Relaxed point defects in AgFeO2 (R-3m)

Each is one defect in a periodic cell, named by the atoms that it adds and removes. Nearby atoms may have rearranged, and its site needn't be the most stable one. Unless it was free, the lattice is the bulk crystal's, which may come from another functional.

One O vacancy (Ag20Fe20O39), relaxed in r2SCAN+U:
79
Lattice="0 -10.5635 0.0034 7.5925 -4.4035 6.2255 -15.185 0 0" pbc="T T T"
Ag -13.686 -7.937 0.007
Ag -10.641 -7.931 0.002
Ag -4.544 -7.931 0.002
Ag -1.499 -7.937 0.007
Ag -10.623 -2.65 0.007
Ag -4.562 -2.65 0.007
Ag -7.593 -2.633 0.015
Ag 0 -10.53 0.478
O -12.143 -10.563 2.087
O -9.108 -10.56 2.09
O -6.077 -10.56 2.09
O -3.042 -10.563 2.087
O -10.628 -7.927 2.081
O -7.593 -7.919 2.075
O -4.557 -7.927 2.081
O -1.536 -7.907 2.088
O 1.536 -7.907 2.088
O -12.146 -5.279 2.09
O -9.107 -5.276 2.084
O -6.078 -5.276 2.084
O -3.039 -5.279 2.09
O 0 -5.268 2.086
O -7.593 -2.656 2.101
O -10.613 -2.65 2.091
O -4.573 -2.65 2.091
O -1.526 -2.641 2.077
O 1.526 -2.641 2.077
Fe -10.612 -11.458 3.11
Fe -7.593 -11.454 3.111
Fe -4.573 -11.458 3.11
Fe -1.56 -11.469 3.115
Fe 1.56 -11.469 3.115
Fe -9.103 -8.797 3.109
Fe -6.082 -8.797 3.109
Fe -3.041 -8.795 3.103
Fe 0 -8.804 3.08
Fe 3.041 -8.795 3.103
Fe -10.626 -6.168 3.102
Fe -4.559 -6.168 3.102
Fe -1.514 -6.161 3.126
Fe 1.514 -6.161 3.126
Fe -7.593 -6.139 3.143
Fe -3.053 -3.528 3.103
Fe 0 -3.516 3.097
Fe 3.053 -3.528 3.103
Fe -9.085 -3.541 3.162
Fe -6.1 -3.541 3.162
O -3.058 -12.342 4.148
O 0 -12.272 4.082
O 3.058 -12.342 4.148
O -7.593 -9.691 4.132
O -4.548 -9.694 4.13
O -1.472 -9.732 4.06
O 1.472 -9.732 4.06
O 4.548 -9.694 4.13
O -3.037 -7.052 4.147
O 3.037 -7.052 4.147
O -9.113 -7.047 4.139
O -6.072 -7.047 4.139
O -4.558 -4.423 4.139
O -1.52 -4.386 4.13
O 1.52 -4.386 4.13
O 4.558 -4.423 4.139
O -9.106 -12.323 4.152
O -6.079 -12.323 4.152
O 0 -6.99 4.157
O -7.593 -4.42 4.209
Ag -1.522 -14.959 6.223
Ag 1.522 -14.959 6.223
Ag 0 -12.308 6.199
Ag -7.593 -9.677 6.222
Ag -4.555 -9.687 6.222
Ag -1.497 -9.695 6.195
Ag 1.497 -9.695 6.195
Ag 4.555 -9.687 6.222
Ag -6.085 -7.014 6.219
Ag 6.085 -7.014 6.219
Ag -4.59 -4.415 6.223
Ag 4.59 -4.415 6.223
